Relaxed structures: Fm-3m Ag(110) on Fm-3m HfO2(110)

3 cells of Ag(110) on 2 of HfO2(110), with [1-1-2] along [001]; the film is strained by +0.8% and +0.8% in the plane and −0.4% along its normal. The learned potential PET-MAD placed the film on the substrate, for up to three pairs of terminations. DFT then relaxed up to 6 Å on each side of the interface, with the rest of the substrate held and the rest of the film rigid, and the same atoms of each slab alone.

The interface (Ag24Hf22O44), relaxed in r2SCAN+rVV10:
90
Lattice="0 5.0379 0 -7.1247 0 0 0 0 43.2" pbc="T T F"
O -5.343 1.212 6.57
O -1.781 1.212 6.57
O -5.343 3.824 6.567
O -1.781 3.824 6.567
Hf -7.124 5.034 6.825
Hf -3.561 5.034 6.825
Hf -5.342 2.517 8.222
Hf -1.779 2.517 8.222
O -7.124 1.262 8.395
O -3.561 1.262 8.395
O -7.123 3.763 8.393
O -3.56 3.763 8.393
Hf -3.563 0 10.246
Hf -0.001 0 10.246
O -5.343 1.262 10.175
O -1.78 1.262 10.175
O -5.343 3.783 10.174
O -1.781 3.783 10.174
O -3.562 1.26 11.96
O 0 1.26 11.96
Hf -5.343 2.519 11.96
Hf -1.781 2.519 11.96
O -3.562 3.779 11.96
O 0 3.779 11.96
Hf -3.562 0 13.741
Hf 0 0 13.741
O -5.343 1.26 13.741
O -1.781 1.26 13.741
O -5.343 3.779 13.741
O -1.781 3.779 13.741
O -3.562 1.26 15.522
O 0 1.26 15.522
Hf -5.343 2.519 15.522
Hf -1.781 2.519 15.522
O -3.562 3.779 15.522
O 0 3.779 15.522
Hf -3.562 0 17.303
Hf 0 0 17.303
O -5.343 1.26 17.303
O -1.781 1.26 17.303
O -5.343 3.779 17.303
O -1.781 3.779 17.303
O -3.562 1.26 19.085
O 0 1.26 19.085
Hf -5.343 2.519 19.085
Hf -1.781 2.519 19.085
O -3.562 3.779 19.085
O 0 3.779 19.085
Hf -3.563 0.024 20.817
Hf -0.003 0.027 20.821
O -1.781 3.995 20.801
O -5.346 1.457 20.871
O -1.776 1.46 20.931
O -5.347 3.968 20.91
O -7.06 1.106 22.678
O -3.62 1.116 22.667
O -3.513 3.61 22.657
O -0.056 3.621 22.683
Hf -1.779 2.421 22.839
Hf -5.349 2.453 22.811
Hf -3.571 4.929 24.261
Hf 0 4.942 24.302
O -1.766 1.169 24.425
O -5.349 3.796 24.418
O -5.35 1.209 24.547
O -1.789 3.77 24.561
Ag -7.083 2.544 26.748
Ag -4.693 0.927 26.822
Ag -2.331 4.204 26.856
Ag -7.075 0.032 28.056
Ag -4.706 3.438 28.133
Ag -2.331 1.683 28.152
Ag -4.714 0.907 29.613
Ag -7.081 2.558 29.558
Ag -2.328 4.216 29.631
Ag -7.081 0.042 30.995
Ag -2.319 1.713 31.03
Ag -4.728 3.409 31.022
Ag -4.711 0.883 32.466
Ag -7.086 2.562 32.466
Ag -2.336 4.242 32.466
Ag -7.085 0.042 33.878
Ag -2.335 1.721 33.878
Ag -4.71 3.401 33.878
Ag -4.711 0.88 35.376
Ag -7.086 2.559 35.376
Ag -2.336 4.239 35.376
Ag -7.088 0.04 36.679
Ag -2.338 1.719 36.679
Ag -4.713 3.398 36.679

The strained slab of Fm-3m Ag(110) alone (Ag24), relaxed in r2SCAN+rVV10:
24
Lattice="0 5.0379 0 -7.1247 0 0 0 0 23.04" pbc="T T F"
Ag -4.722 0.891 6.587
Ag -7.1 2.568 6.589
Ag -2.351 4.246 6.585
Ag -7.099 0.05 7.89
Ag -2.348 1.728 7.89
Ag -4.725 3.411 7.89
Ag -4.723 0.891 9.393
Ag -7.099 2.57 9.395
Ag -2.349 4.248 9.393
Ag -7.1 0.051 10.798
Ag -2.35 1.731 10.798
Ag -4.724 3.411 10.798
Ag -4.723 0.891 12.243
Ag -7.098 2.57 12.243
Ag -2.349 4.249 12.243
Ag -7.097 0.05 13.655
Ag -2.348 1.729 13.655
Ag -4.722 3.408 13.655
Ag -4.723 0.888 15.152
Ag -7.098 2.567 15.152
Ag -2.348 4.247 15.152
Ag -7.1 0.048 16.455
Ag -2.35 1.727 16.455
Ag -4.725 3.406 16.455
